Relaxed structures from a DFT study of these cases:
- a C vacancy with N in place of Si beside it near the interface of SiO2 on the polar faces of 4H-SiC
- a C vacancy near the interface of SiO2 on the polar faces of 4H-SiC

They can include metastable forms and reference structures, such as a clean host or a free molecule. Learned potentials proposed many of the starting structures, and made any amorphous part.

A periodic cell (C90H8O63Si120, charge -2), relaxed in r2SCAN:
281
Lattice="11.0972 0 0 -0.4268 11.089 0 -0.8096 0.6209 25.9901" pbc="T T T"
C 4.073 4.639 0.494
C 4.944 1.64 0.634
C 3.183 7.628 0.614
C 10.867 0.112 0.747
C 7.977 1.044 0.718
C 1.899 2.385 0.745
C 0.986 5.304 0.717
C 6.172 6.867 0.682
C 8.291 9.03 0.683
C 2.331 10.563 0.744
C 10.03 3.055 0.768
C 7.049 3.894 0.755
C 9.198 6.072 0.797
C 0.198 8.291 0.788
C 5.317 9.82 0.766
Si 3.637 2.901 1.231
Si 2.767 5.857 1.168
Si 6.613 2.179 1.334
Si 5.754 5.134 1.284
Si 7.869 7.324 1.342
Si 4.892 8.09 1.324
Si 1.909 8.822 1.337
Si 7.048 10.323 1.261
Si 1.475 0.664 1.374
Si 0.621 3.582 1.378
Si 8.753 4.324 1.376
Si -0.211 6.588 1.428
Si 9.999 9.501 1.37
Si 4.048 11.046 1.354
Si 9.65 1.366 1.482
C 3.635 2.903 3.147
C 2.765 5.848 3.112
C 1.488 0.672 3.247
C 6.615 2.155 3.211
C 0.636 3.612 3.248
C 8.756 4.364 3.239
C 5.745 5.117 3.174
C 7.892 7.323 3.217
C 4.894 8.076 3.199
C 1.921 8.81 3.219
C 10.018 9.524 3.245
C 7.053 10.313 3.171
C 4.051 11.04 3.224
C 9.625 1.388 3.307
C -0.205 6.576 3.276
Si 6.189 0.431 3.848
Si 5.327 3.392 3.83
Si 2.357 4.13 3.821
Si 7.455 5.598 3.847
Si 4.463 6.346 3.817
Si 6.607 8.573 3.83
Si 3.204 1.183 3.858
Si 0.23 1.898 3.918
Si 8.326 2.638 3.868
Si 10.464 4.848 3.889
Si 1.512 7.078 3.852
Si 9.598 7.808 3.886
Si 3.623 9.311 3.863
Si 0.637 10.031 3.881
Si 8.743 10.754 3.892
C 6.193 0.419 5.723
C 8.337 2.64 5.725
C 5.334 3.387 5.712
C 2.362 4.131 5.722
C 7.459 5.599 5.728
C 4.466 6.349 5.709
C 1.509 7.084 5.741
C 6.605 8.565 5.719
C 3.626 9.31 5.746
C 3.207 1.179 5.752
C 0.225 1.9 5.785
C 10.465 4.856 5.76
C 9.6 7.812 5.761
C 0.64 10.037 5.768
C 8.742 10.758 5.763
Si 6.625 2.147 6.334
Si 1.508 0.677 6.417
Si 9.599 1.4 6.384
Si 3.642 2.899 6.396
Si 0.662 3.631 6.391
Si 8.747 4.362 6.369
Si 5.741 5.115 6.353
Si 2.777 5.85 6.385
Si -0.2 6.585 6.378
Si 7.878 7.329 6.365
Si 4.898 8.069 6.373
Si 1.929 8.81 6.4
Si 10.027 9.539 6.403
Si 7.029 10.279 6.392
Si 4.066 11.036 6.399
C 9.6 1.392 8.244
C 6.659 2.148 8.155
C 8.751 4.363 8.233
C 5.731 5.12 8.217
C -0.2 6.593 8.247
C 7.873 7.334 8.231
C 1.509 0.681 8.299
C 3.651 2.899 8.277
C 0.669 3.628 8.264
C 2.767 5.852 8.273
C 4.897 8.062 8.259
C 1.928 8.819 8.285
C 10.027 9.544 8.277
C 7.025 10.275 8.266
C 4.073 11.03 8.276
Si 6.995 3.858 8.827
Si 9.17 6.111 8.834
Si 7.879 0.922 8.915
Si 5.009 1.686 8.939
Si 1.963 2.41 8.948
Si 10.051 3.105 8.855
Si 4.043 4.618 8.932
Si 1.063 5.351 8.918
Si 6.172 6.824 8.895
Si 3.198 7.575 8.926
Si 0.215 8.315 8.911
Si 8.307 9.051 8.907
Si 5.322 9.783 8.936
Si 2.382 10.554 8.94
Si -0.644 11.278 8.919
C 6.9 3.797 10.648
C 10.042 3.084 10.71
C 9.146 6.092 10.676
C 7.798 0.902 10.784
C 4.008 4.686 10.827
C 1.038 5.345 10.822
C 6.167 6.808 10.789
C 3.181 7.585 10.828
C 0.206 8.306 10.797
C 8.307 9.031 10.797
C 5.328 9.712 10.828
C 2.396 10.58 10.829
C -0.665 11.288 10.807
C 1.98 2.421 10.854
Si 8.651 4.296 11.086
Si 5.949 1.962 11.268
Si 1.502 0.698 11.425
Si 9.499 1.422 11.434
Si 5.764 5.061 11.384
Si -0.276 6.556 11.398
Si 7.876 7.287 11.386
Si 1.921 8.838 11.431
Si 10.015 9.55 11.398
Si 7.014 10.281 11.423
Si 0.613 3.613 11.461
Si 2.741 5.866 11.464
Si 4.901 8.034 11.468
Si 3.719 2.972 11.605
Si 4.162 11.015 11.58
C 8.682 4.316 12.811
C 1.458 0.68 13.288
C 5.78 5.063 13.287
C -0.315 6.521 13.302
C 7.878 7.26 13.288
C 1.856 8.795 13.309
C 9.997 9.553 13.274
C 6.995 10.267 13.327
C 9.539 1.442 13.418
C 6.529 2.138 13.446
C 0.528 3.621 13.417
C 2.746 5.86 13.378
C 4.894 8.037 13.42
C 3.988 10.934 13.508
C 3.526 2.954 13.579
Si 8.254 2.839 13.834
Si 10.141 4.768 13.839
Si 7.596 5.419 13.796
Si 9.57 7.805 13.849
Si 4.523 6.285 13.93
Si 1.387 7.071 13.902
Si 0.596 10.044 13.894
Si 8.694 10.772 13.922
Si 6.141 0.418 13.996
Si 3.145 1.15 13.999
Si 0.179 1.869 13.982
Si 5.319 3.39 14.008
Si 6.637 8.519 13.957
Si 2.199 4.198 14.078
Si 3.531 9.2 14.064
C 8.68 4.395 15.133
H 1.228 7.156 15.352
O 9.515 7.94 15.49
O 2.92 1.032 15.64
O 4.725 6.17 15.579
O 6.96 8.551 15.605
O 0.643 10.205 15.552
O 8.711 10.514 15.568
O 5.648 11.41 15.635
O 0.375 1.65 15.661
O 5.5 3.646 15.653
O 1.898 4.521 15.7
O 3.289 8.889 15.687
Si 8.456 9.002 16.123
Si 1.488 0.547 16.225
H 8.666 4.445 16.22
Si 5.136 4.93 16.545
H 10.355 1.731 17.051
Si 2.344 5.135 17.126
Si 3.048 8.229 17.143
Si 6.196 0.719 17.164
O 2.38 6.749 17.181
O 7.406 1.775 17.346
O 3.828 4.574 17.442
O 4.853 1.445 17.748
O 6.214 5.319 17.694
O 8.706 8.955 17.704
O 4.511 8.161 17.829
O 1.177 11.512 17.838
O 9.995 1.557 17.936
O 6.043 10.412 17.965
O 2.083 9.117 18.105
Si 8.582 2.158 18.375
O 1.46 4.565 18.367
O 8.687 3.78 18.528
O 8.918 6.487 18.723
Si 5.537 9.052 18.683
Si 8.356 7.996 18.945
Si 1.455 10.345 18.944
Si 4.538 2.204 19.142
O 6.748 8.063 19.101
O 2.973 2.58 19.309
Si 5.844 5.04 19.277
O 5.46 3.478 19.428
Si 8.667 5.077 19.493
Si 1.864 3.684 19.671
O 0.041 10.027 19.657
O 8.165 1.459 19.781
H 4.797 5.916 19.795
O 4.792 9.513 20.034
O 0.512 2.981 20.232
O 7.197 5.223 20.159
O 2.47 10.698 20.189
O 4.968 1.147 20.286
O 9.025 8.601 20.279
O 9.777 4.868 20.648
Si 4.027 10.765 20.684
Si 10.073 9.7 20.818
O 2.424 4.633 20.898
Si 8.659 1.174 21.28
Si -0.538 3.609 21.307
O 9.244 10.995 21.329
O 9.499 2.486 21.749
O 1.057 6.706 21.746
O -0.239 9.032 22.072
O 7.335 0.936 22.204
Si 1.643 5.251 22.181
O 4.489 10.691 22.24
O 0.387 4.239 22.507
Si 0.2 7.647 22.75
Si 5.614 11.53 23.068
O 9.973 6.801 23.191
O 2.526 5.52 23.512
O 5.235 1.586 23.842
O 1.152 7.928 24.034
O 8.848 4.464 24.087
O 4.102 3.707 24.207
O 9.796 2.041 24.312
O 5.082 5.995 24.294
O 3.945 8.186 24.254
O 6.687 8.25 24.261
O 2.398 10.119 24.322
O 8.713 10.39 24.316
O 6.164 10.65 24.292
O 0.012 11.235 24.318
O 2.631 1.584 24.352
Si 9.604 5.882 24.464
Si 3.681 5.184 24.605
Si 4.078 2.215 24.75
Si 5.331 7.517 24.81
Si 2.452 8.565 24.761
Si 7.326 9.676 24.826
Si 1.51 11.321 24.897
Si 9.648 11.63 24.88
Si 8.82 3.127 25.038
O 7.471 2.14 25.305
O -0.078 5.675 25.272
O 8.562 6.773 25.336
H 1.007 3.017 25.641
H 6.271 4.504 25.651
H -0.631 8.865 25.683
H 4.473 10.453 25.664

A periodic cell (C90H8O63Si120, charge -2), relaxed in r2SCAN:
281
Lattice="11.0972 0 0 -0.4268 11.089 0 -0.8096 0.6209 25.9901" pbc="T T T"
C 4.05 4.639 0.488
C 4.921 1.636 0.628
C 3.16 7.629 0.612
C 10.837 0.112 0.746
C 7.948 1.041 0.721
C 1.873 2.383 0.735
C 0.959 5.302 0.711
C 6.147 6.866 0.683
C 8.264 9.029 0.688
C 2.306 10.562 0.738
C 9.999 3.052 0.765
C 7.021 3.891 0.758
C 9.17 6.068 0.799
C 0.17 8.291 0.785
C 5.293 9.818 0.765
Si 3.612 2.9 1.22
Si 2.742 5.857 1.159
Si 6.585 2.176 1.336
Si 5.728 5.133 1.284
Si 7.842 7.324 1.344
Si 4.867 8.088 1.325
Si 1.883 8.821 1.331
Si 7.02 10.322 1.266
Si 4.023 11.044 1.349
Si 1.446 0.663 1.365
Si 0.591 3.579 1.367
Si 8.724 4.319 1.379
Si -0.238 6.587 1.422
Si 9.971 9.501 1.369
Si 9.619 1.366 1.484
C 3.607 2.902 3.136
C 2.74 5.85 3.099
C 1.453 0.669 3.237
C 6.583 2.153 3.215
C 0.602 3.608 3.235
C 8.723 4.358 3.244
C 5.718 5.117 3.174
C 7.864 7.323 3.22
C 4.868 8.076 3.201
C 1.893 8.808 3.212
C 9.987 9.523 3.244
C 7.022 10.314 3.18
C 4.024 11.038 3.22
C 9.589 1.388 3.313
C -0.234 6.574 3.269
Si 3.17 1.179 3.84
Si 5.3 3.392 3.826
Si 2.322 4.134 3.796
Si 7.429 5.597 3.848
Si 4.438 6.345 3.816
Si 1.485 7.075 3.841
Si 6.58 8.574 3.837
Si 6.157 0.433 3.857
Si 0.197 1.896 3.911
Si 8.287 2.635 3.884
Si 10.433 4.845 3.881
Si 9.571 7.806 3.885
Si 3.595 9.309 3.859
Si 0.607 10.027 3.873
Si 8.713 10.753 3.897
C 6.155 0.425 5.742
C 3.167 1.176 5.725
C 5.302 3.39 5.709
C 2.319 4.142 5.68
C 10.433 4.852 5.75
C 7.437 5.601 5.729
C 4.446 6.349 5.712
C 1.483 7.077 5.727
C 6.58 8.571 5.731
C 3.596 9.307 5.743
C 0.187 1.897 5.778
C 8.286 2.636 5.753
C 9.576 7.809 5.76
C 0.609 10.028 5.757
C 8.711 10.757 5.772
Si 3.586 2.912 6.333
Si 1.471 0.667 6.397
Si 9.564 1.4 6.394
Si 6.568 2.15 6.379
Si 0.632 3.631 6.372
Si 8.722 4.364 6.373
Si 5.725 5.114 6.355
Si 2.753 5.845 6.372
Si -0.222 6.577 6.371
Si 7.856 7.33 6.369
Si 4.873 8.074 6.378
Si 1.898 8.798 6.39
Si 10.001 9.533 6.404
Si 6.999 10.287 6.406
Si 4.018 11.036 6.392
C 6.561 2.152 8.243
C 3.563 2.931 8.165
C 0.639 3.625 8.238
C 8.735 4.362 8.238
C 5.733 5.12 8.221
C -0.212 6.576 8.239
C 7.858 7.338 8.238
C 1.467 0.66 8.269
C 9.557 1.395 8.26
C 2.757 5.844 8.256
C 4.878 8.079 8.267
C 1.899 8.79 8.271
C 10.001 9.535 8.28
C 6.995 10.296 8.291
C 4.007 11.036 8.27
Si 6.998 3.87 8.85
Si 9.164 6.114 8.836
Si 7.834 0.946 8.936
Si 4.804 1.726 8.909
Si 1.918 2.392 8.911
Si 10.045 3.107 8.858
Si 4.039 4.6 8.903
Si 1.063 5.333 8.91
Si 6.155 6.837 8.899
Si 3.184 7.556 8.924
Si 0.193 8.294 8.908
Si 8.28 9.058 8.914
Si 5.277 9.819 8.941
Si 2.318 10.516 8.928
Si -0.674 11.271 8.917
C 10.103 3.085 10.715
C 7.06 3.904 10.69
C 9.186 6.125 10.682
C 7.809 0.968 10.845
C 2.01 2.334 10.78
C 4.111 4.515 10.771
C 1.085 5.308 10.813
C 6.169 6.85 10.792
C 3.2 7.515 10.825
C 0.184 8.267 10.793
C 8.275 9.061 10.802
C 5.26 9.847 10.843
C 2.27 10.445 10.806
C -0.689 11.268 10.805
Si 8.786 4.356 11.121
Si 4.139 2.372 11.17
Si 1.484 0.662 11.408
Si 0.721 3.559 11.448
Si 5.778 5.081 11.387
Si 2.829 5.728 11.446
Si -0.229 6.532 11.402
Si 7.887 7.302 11.394
Si 1.892 8.745 11.428
Si 10.007 9.534 11.399
Si 9.566 1.435 11.459
Si 6.54 2.289 11.548
Si 4.887 8.081 11.47
Si 6.983 10.312 11.45
Si 3.893 11.059 11.57
C 8.78 4.318 12.847
C 1.508 0.652 13.284
C 5.841 5.057 13.289
C -0.255 6.511 13.305
C 7.921 7.259 13.292
C 1.89 8.759 13.308
C 10.025 9.538 13.269
C 7.027 10.271 13.341
C 9.609 1.437 13.436
C 0.618 3.59 13.408
C 2.819 5.806 13.358
C 4.929 8.034 13.416
C 6.675 2.177 13.492
C 4.019 10.931 13.49
C 3.639 2.881 13.723
Si 7.667 5.418 13.808
Si 8.394 2.865 13.925
Si 10.25 4.765 13.856
Si 4.574 6.268 13.923
Si 1.461 7.023 13.894
Si 9.62 7.792 13.851
Si 0.631 10.018 13.888
Si 8.741 10.767 13.929
Si 6.175 0.417 13.99
Si 3.199 1.142 14.038
Si 0.258 1.848 13.988
Si 5.364 3.39 14.045
Si 6.67 8.512 13.962
Si 2.317 4.125 14.068
Si 3.567 9.191 14.059
C 8.792 4.413 15.168
H 1.309 7.094 15.344
O 9.551 7.93 15.491
O 0.623 10.155 15.549
O 6.072 0.38 15.619
O 4.774 6.169 15.575
O 6.995 8.548 15.607
O 8.742 10.507 15.572
O 2.953 0.887 15.669
O 0.427 1.623 15.667
O 5.682 3.686 15.674
O 1.928 4.514 15.676
O 3.315 8.886 15.681
Si 8.495 8.993 16.125
Si 1.5 0.483 16.233
H 8.778 4.471 16.253
Si 5.2 4.939 16.551
H 10.405 1.749 17.079
Si 2.389 5.111 17.098
Si 3.075 8.217 17.135
Si 6.217 0.741 17.157
O 2.437 6.727 17.177
O 7.448 1.771 17.329
O 3.875 4.536 17.402
O 6.229 5.364 17.732
O 8.743 8.949 17.706
O 4.888 1.47 17.757
O 4.539 8.167 17.819
O 1.158 11.471 17.85
O 6.065 10.418 17.929
O 10.027 1.579 17.957
O 2.1 9.091 18.104
O 1.499 4.558 18.346
Si 8.601 2.161 18.38
O 8.679 3.781 18.546
O 8.928 6.482 18.725
Si 5.562 9.065 18.663
Si 8.375 7.993 18.945
Si 1.466 10.311 18.95
O 6.768 8.076 19.088
Si 4.556 2.22 19.151
O 2.988 2.581 19.313
Si 5.851 5.061 19.306
O 5.472 3.497 19.447
Si 8.67 5.081 19.507
Si 1.877 3.689 19.661
O 0.062 9.988 19.678
O 8.167 1.448 19.775
H 4.798 5.928 19.828
O 4.825 9.536 20.015
O 0.521 2.989 20.218
O 7.207 5.241 20.186
O 2.487 10.683 20.185
O 4.974 1.158 20.294
O 9.032 8.588 20.288
O 9.786 4.868 20.655
Si 4.042 10.768 20.677
Si 10.077 9.687 20.829
O 2.424 4.642 20.892
Si 8.662 1.167 21.276
Si -0.529 3.604 21.3
O 9.246 10.987 21.324
O 9.51 2.477 21.737
O 1.037 6.701 21.749
O -0.253 9.029 22.098
O 7.339 0.934 22.206
Si 1.638 5.25 22.175
O 4.498 10.68 22.234
O 0.394 4.226 22.505
Si 0.18 7.635 22.759
Si 5.61 11.533 23.063
O 9.948 6.792 23.191
O 2.518 5.525 23.506
O 5.217 1.589 23.823
O 1.13 7.909 24.046
O 8.816 4.458 24.082
O 4.085 3.706 24.206
O 2.617 1.579 24.345
O 9.757 2.036 24.307
O 5.069 5.995 24.295
O 3.923 8.184 24.254
O 6.662 8.255 24.262
O 2.366 10.112 24.313
O 8.695 10.381 24.319
O 6.149 10.66 24.299
O -0.012 11.244 24.317
Si 9.572 5.874 24.462
Si 3.667 5.183 24.602
Si 4.063 2.211 24.741
Si 5.309 7.518 24.811
Si 2.429 8.561 24.76
Si 7.303 9.677 24.83
Si 1.488 11.32 24.891
Si 9.621 11.629 24.879
Si 8.785 3.122 25.036
O 7.435 2.139 25.308
O -0.109 5.667 25.268
O 8.527 6.761 25.336
H 0.981 3.014 25.631
H 6.244 4.499 25.654
H -0.661 8.868 25.68
H 4.454 10.448 25.663

A periodic cell (C90H8O63Si120, charge -1, net moment 1 μB), relaxed in r2SCAN:
281
Lattice="11.0972 0 0 -0.4268 11.089 0 -0.8096 0.6209 25.9901" pbc="T T T"
C 4.079 4.638 0.498
C 4.948 1.638 0.637
C 3.188 7.627 0.618
C 10.872 0.111 0.749
C 7.981 1.042 0.72
C 1.904 2.383 0.748
C 0.991 5.303 0.719
C 6.177 6.866 0.686
C 8.296 9.028 0.687
C 2.336 10.561 0.747
C 10.035 3.053 0.771
C 7.053 3.893 0.759
C 9.204 6.071 0.8
C 0.203 8.29 0.792
C 5.322 9.819 0.77
Si 3.643 2.9 1.23
Si 2.772 5.855 1.167
Si 6.617 2.178 1.333
Si 5.759 5.133 1.284
Si 7.873 7.323 1.342
Si 4.896 8.088 1.324
Si 1.914 8.82 1.338
Si 7.053 10.322 1.259
Si 1.48 0.662 1.373
Si 0.626 3.58 1.377
Si 8.759 4.322 1.375
Si -0.205 6.587 1.429
Si 10.004 9.5 1.369
Si 4.052 11.045 1.353
Si 9.655 1.364 1.48
C 2.77 5.846 3.117
C 6.619 2.155 3.215
C 3.64 2.901 3.151
C 8.761 4.364 3.241
C 5.75 5.117 3.179
C 7.897 7.322 3.221
C 4.898 8.075 3.204
C 1.926 8.808 3.223
C 10.022 9.522 3.248
C 7.057 10.312 3.174
C 4.055 11.039 3.227
C 1.492 0.67 3.25
C 9.63 1.386 3.309
C 0.641 3.611 3.252
C -0.199 6.575 3.28
Si 6.194 0.43 3.845
Si 5.331 3.391 3.828
Si 2.363 4.128 3.821
Si 7.46 5.597 3.845
Si 4.468 6.345 3.817
Si 6.611 8.572 3.829
Si 3.208 1.181 3.855
Si 0.235 1.897 3.915
Si 8.332 2.638 3.863
Si 10.47 4.847 3.887
Si 1.518 7.076 3.851
Si 9.603 7.807 3.884
Si 3.628 9.31 3.862
Si 0.641 10.029 3.879
Si 8.748 10.753 3.889
C 6.196 0.42 5.726
C 8.345 2.641 5.723
C 5.339 3.387 5.717
C 2.37 4.127 5.729
C 7.464 5.598 5.732
C 4.471 6.349 5.716
C 1.515 7.08 5.745
C 6.608 8.566 5.724
C 3.211 1.177 5.755
C 0.23 1.898 5.787
C 10.472 4.854 5.763
C 9.605 7.81 5.764
C 3.63 9.31 5.752
C 0.644 10.035 5.771
C 8.745 10.757 5.766
Si 6.634 2.149 6.321
Si 1.51 0.674 6.412
Si 9.605 1.4 6.377
Si 3.649 2.893 6.395
Si 0.669 3.629 6.387
Si 8.754 4.363 6.362
Si 5.746 5.115 6.351
Si 2.783 5.846 6.386
Si -0.194 6.583 6.375
Si 7.882 7.329 6.361
Si 4.902 8.071 6.372
Si 1.932 8.807 6.397
Si 10.031 9.536 6.4
Si 7.033 10.279 6.387
Si 4.068 11.036 6.394
C 6.674 2.153 8.146
C 9.605 1.392 8.246
C 8.759 4.366 8.235
C 5.736 5.119 8.226
C -0.195 6.59 8.249
C 7.875 7.335 8.233
C 1.509 0.677 8.301
C 3.662 2.887 8.291
C 0.676 3.624 8.266
C 2.775 5.845 8.282
C 4.899 8.067 8.266
C 1.93 8.814 8.288
C 10.028 9.541 8.28
C 7.026 10.279 8.271
C 4.073 11.034 8.283
Si 7.009 3.864 8.807
Si 9.175 6.117 8.829
Si 7.888 0.924 8.894
Si 5.041 1.683 8.931
Si 1.965 2.402 8.945
Si 10.059 3.106 8.851
Si 4.049 4.605 8.934
Si 1.067 5.348 8.918
Si 6.173 6.831 8.891
Si 3.2 7.57 8.926
Si 0.215 8.311 8.909
Si 8.306 9.052 8.903
Si 5.319 9.791 8.933
Si 2.375 10.547 8.932
Si -0.644 11.273 8.914
C 6.917 3.812 10.649
C 10.044 3.087 10.71
C 9.143 6.101 10.675
C 7.79 0.923 10.791
C 4.019 4.626 10.839
C 1.04 5.339 10.827
C 6.157 6.822 10.789
C 3.181 7.569 10.833
C 0.193 8.299 10.799
C 8.29 9.042 10.798
C 5.299 9.766 10.837
C 2.352 10.557 10.825
C -0.685 11.284 10.806
C 1.961 2.405 10.856
Si 8.678 4.315 11.087
Si 6.196 2.066 11.258
Si 1.472 0.686 11.43
Si 9.515 1.429 11.443
Si 5.755 5.075 11.389
Si -0.276 6.554 11.403
Si 7.869 7.293 11.39
Si 1.902 8.812 11.437
Si 10.003 9.546 11.402
Si 7 10.286 11.433
Si 0.609 3.613 11.468
Si 2.744 5.841 11.473
Si 4.888 8.051 11.477
Si 3.663 2.912 11.639
Si 4.048 11.002 11.593
C 8.688 4.325 12.81
C 1.451 0.675 13.291
C 5.781 5.067 13.28
C -0.317 6.521 13.308
C 7.874 7.263 13.29
C 1.851 8.791 13.313
C 9.991 9.552 13.275
C 6.991 10.273 13.329
C 9.538 1.444 13.421
C 6.526 2.146 13.359
C 0.527 3.619 13.422
C 2.748 5.855 13.383
C 4.892 8.042 13.424
C 3.981 10.942 13.5
C 3.524 2.946 13.586
Si 8.267 2.849 13.83
Si 10.143 4.77 13.847
Si 7.596 5.424 13.797
Si 4.524 6.286 13.935
Si 1.386 7.067 13.912
Si 9.567 7.806 13.855
Si 0.589 10.04 13.902
Si 8.694 10.772 13.929
Si 6.139 0.426 13.98
Si 3.133 1.147 14.013
Si 0.179 1.867 13.995
Si 5.318 3.396 13.993
Si 6.636 8.521 13.967
Si 2.193 4.2 14.091
Si 3.526 9.194 14.072
C 8.667 4.386 15.133
H 1.228 7.15 15.361
O 9.511 7.943 15.492
O 6.074 0.41 15.609
O 2.915 1.019 15.646
O 5.525 3.628 15.629
O 4.745 6.154 15.573
O 6.961 8.561 15.608
O 0.634 10.201 15.556
O 8.709 10.518 15.569
O 0.377 1.647 15.666
O 1.888 4.518 15.702
O 3.288 8.897 15.688
Si 8.459 9.008 16.134
Si 1.481 0.538 16.241
H 8.644 4.422 16.219
Si 5.151 4.908 16.537
H 10.363 1.749 17.075
Si 2.353 5.128 17.13
Si 6.203 0.743 17.161
O 2.404 6.742 17.167
Si 3.053 8.229 17.15
O 7.42 1.788 17.346
O 3.835 4.544 17.412
O 6.226 5.3 17.681
O 8.723 8.963 17.709
O 4.861 1.454 17.755
O 4.52 8.166 17.819
O 1.177 11.504 17.847
O 6.051 10.41 17.909
O 9.999 1.553 17.953
O 2.08 9.11 18.104
Si 8.588 2.164 18.391
O 1.472 4.57 18.372
O 8.698 3.786 18.53
O 8.929 6.493 18.721
Si 5.551 9.063 18.663
Si 8.367 8 18.95
Si 1.458 10.336 18.957
O 6.757 8.07 19.078
Si 4.539 2.211 19.153
O 2.974 2.583 19.307
Si 5.853 5.043 19.273
O 5.463 3.485 19.43
Si 8.678 5.085 19.497
Si 1.867 3.687 19.681
O 0.045 10.021 19.664
O 8.16 1.461 19.788
H 4.802 5.928 19.766
O 4.816 9.54 20.01
O 0.512 2.987 20.233
O 7.203 5.234 20.152
O 2.481 10.689 20.19
O 4.967 1.158 20.298
O 9.025 8.605 20.286
O 9.783 4.876 20.654
Si 4.038 10.768 20.686
Si 10.075 9.701 20.829
O 2.43 4.635 20.904
Si 8.661 1.177 21.288
Si -0.535 3.615 21.314
O 9.249 11 21.331
O 9.5 2.492 21.75
O 1.063 6.709 21.751
O -0.237 9.034 22.08
O 7.34 0.935 22.212
Si 1.648 5.255 22.187
O 4.503 10.678 22.238
O 0.393 4.241 22.512
Si 0.204 7.647 22.755
Si 5.619 11.525 23.072
O 9.978 6.8 23.195
O 2.531 5.522 23.518
O 5.233 1.579 23.84
O 1.155 7.928 24.041
O 8.851 4.465 24.091
O 4.108 3.706 24.21
O 9.798 2.039 24.312
O 5.09 5.993 24.299
O 3.951 8.184 24.258
O 6.693 8.248 24.265
O 2.406 10.119 24.326
O 8.719 10.386 24.319
O 6.168 10.649 24.301
O 0.016 11.231 24.321
O 2.632 1.586 24.357
Si 9.609 5.881 24.466
Si 3.688 5.182 24.607
Si 4.081 2.213 24.75
Si 5.337 7.516 24.811
Si 2.458 8.565 24.762
Si 7.331 9.673 24.827
Si 1.514 11.32 24.898
Si 9.652 11.628 24.879
Si 8.823 3.126 25.038
O 7.473 2.14 25.309
O -0.074 5.672 25.277
O 8.569 6.774 25.341
H 1.012 3.015 25.644
H 6.275 4.504 25.655
H -0.625 8.864 25.687
H 4.478 10.45 25.668
